Relaxed surfaces of NaHg5Pd3 (Amm2)

Miller indices refer to the conventional cell with roughly a = 14.4 Å, b = 5.6 Å, c = 9.7 Å. A slab's termination, or an adsorbate's site, needn't be the most stable one. Unless it was free, the lattice is the bulk crystal's, which may come from another functional.

A (100) slab (10 Hg, 2 Na and 6 Pd atoms), relaxed in r2SCAN with the first 6 atoms held:
18
Lattice="5.6194 0 0 2.8097 4.8584 0 0 0 27.4977" pbc="T T F"
Pd 2.81 0.175 12.466
Pd 4.211 2.611 12.466
Pd 7.028 2.611 12.466
Hg 5.619 0.184 12.64
Hg 2.81 1.792 14.749
Hg 5.619 3.406 14.749
Hg 5.619 2.211 7.212
Hg 2.81 0.494 7.408
Na 5.619 0.04 9.49
Hg 2.81 1.799 10.182
Hg 5.619 3.376 10.173
Hg 5.619 0.167 16.803
Pd 2.81 0.171 17.031
Pd 4.216 2.598 17.036
Pd 7.023 2.598 17.036
Hg 2.81 1.791 19.344
Hg 5.619 3.417 19.347
Na 5.619 0.176 19.84
